Relaxed structures: InAs0.4375Sb0.5625/In0.6875Ga0.3125Sb on In0.6875Ga0.3125Sb(001)

Each layer is strained to the substrate's lattice, and an alloy is one quasirandom cell.

Bulk InAs0.4375Sb0.5625, strained in its (001) plane (7 As, 16 In and 9 Sb atoms), relaxed in r2SCAN+rVV10:
32
Lattice="9.0453 0 0 0 9.0453 0 0 0 12.5177" pbc="T T T"
In 0.023 4.52 0.599
In 0.093 0.011 0.675
In 4.51 4.404 0.697
In 4.418 0.107 0.774
As 2.223 0.046 2.277
Sb 6.81 0.036 2.294
Sb 2.232 4.495 2.3
Sb 6.821 4.483 2.298
In 2.254 6.893 3.769
In 2.164 2.171 3.884
In 6.781 6.786 3.912
In 6.904 2.254 4.024
As 0.066 2.242 5.509
Sb 4.482 2.245 5.501
Sb 0.051 6.797 5.502
Sb 4.462 6.801 5.503
In 0.113 4.418 7.047
In 0.101 0.099 7.072
In 4.411 0.004 7.179
In 4.399 4.519 7.152
Sb 6.813 0.03 8.647
Sb 6.811 4.491 8.647
As 2.22 0.028 8.676
As 2.22 4.492 8.671
In 2.168 6.782 10.084
In 2.246 2.261 10.174
In 6.904 6.796 10.249
In 6.784 2.246 10.341
As 0.04 2.248 11.704
As 4.471 2.237 11.695
As 0.061 6.803 11.714
Sb 4.489 6.796 11.712

A superlattice of the two layers (9 As, 6 Ga, 42 In and 39 Sb atoms), relaxed in r2SCAN:
96
Lattice="9.0453 0 0 0 9.0453 0 0 0 37.9795" pbc="T T T"
In 9.039 4.52 0.635
In 4.532 4.489 0.746
In 0.085 0.005 0.799
In 4.43 0.039 0.848
As 2.237 0.032 2.348
Sb 2.226 4.502 2.314
Sb 6.801 0.02 2.387
Sb 6.823 4.496 2.363
In 2.247 6.878 3.824
In 2.182 2.182 3.913
In 6.789 6.778 3.994
In 6.892 2.26 4.073
As 0.071 2.243 5.524
Sb 4.48 2.249 5.544
Sb 4.457 6.795 5.547
Sb 0.058 6.793 5.559
In 0.104 0.11 7.095
In 0.115 4.406 7.069
In 4.408 0.004 7.208
In 4.395 4.517 7.183
As 2.217 0.031 8.693
Sb 6.815 0.033 8.664
As 2.217 4.49 8.681
Sb 6.812 4.491 8.655
In 2.166 6.777 10.078
In 2.243 2.267 10.171
In 6.789 2.255 10.345
In 6.908 6.791 10.251
As 4.465 2.246 11.67
As 0.048 2.264 11.698
As 0.069 6.789 11.704
Sb 4.484 6.789 11.692
In 0.106 0.01 13.14
In 0.039 4.522 13.128
In 4.403 0.112 13.239
In 4.492 4.401 13.192
As 2.221 0.049 14.746
Sb 6.81 0.04 14.705
Sb 2.248 4.497 14.84
Sb 6.802 4.482 14.776
In 6.762 6.815 16.327
In 2.276 6.927 16.267
In 2.162 2.141 16.385
In 6.897 2.225 16.45
Sb 0.014 6.819 17.916
Sb 4.511 2.142 17.967
As 0.025 2.215 17.955
Sb 4.503 6.91 17.985
In 0.03 4.432 19.415
Ga 4.523 0.016 19.545
In 9.044 0.078 19.533
In 4.494 4.515 19.476
Sb 2.364 0.018 21.095
Sb 6.681 0.031 21.085
Sb 2.246 4.503 21.121
Sb 6.8 4.491 21.054
In 2.288 6.782 22.741
In 6.765 6.765 22.676
In 2.308 2.263 22.786
In 6.74 2.28 22.77
Sb 9.022 6.789 24.32
Sb 9.042 2.256 24.371
Sb 4.556 6.681 24.403
Sb 4.528 2.37 24.494
In 9.024 4.544 26
Ga 4.547 4.558 26.008
In 4.548 9.018 25.974
In 9.016 9.024 25.988
Sb 2.364 4.619 27.524
Sb 6.683 4.527 27.607
Sb 2.264 8.95 27.58
Sb 6.777 -0.001 27.665
In 2.292 2.272 29.09
Ga 6.741 2.267 29.091
Ga 2.301 6.776 29.083
Ga 6.751 6.78 29.087
Sb 0.001 6.751 30.477
Sb 8.943 2.292 30.57
Sb 4.528 6.856 30.596
Sb 4.614 2.182 30.681
In 9.033 9.014 32.14
In 4.557 4.543 32.214
In 9.01 4.554 32.218
Ga 4.546 9.019 32.164
Sb 2.358 9.037 33.683
Sb 6.697 9.009 33.722
Sb 2.264 4.527 33.811
Sb 6.78 4.549 33.907
In 2.282 2.224 35.394
In 6.766 2.193 35.428
In 2.303 6.817 35.417
In 6.745 6.847 35.503
Sb 0.014 2.205 37.038
Sb 4.509 2.231 37.086
Sb 0.028 6.843 37.056
Sb 4.496 6.816 37.164
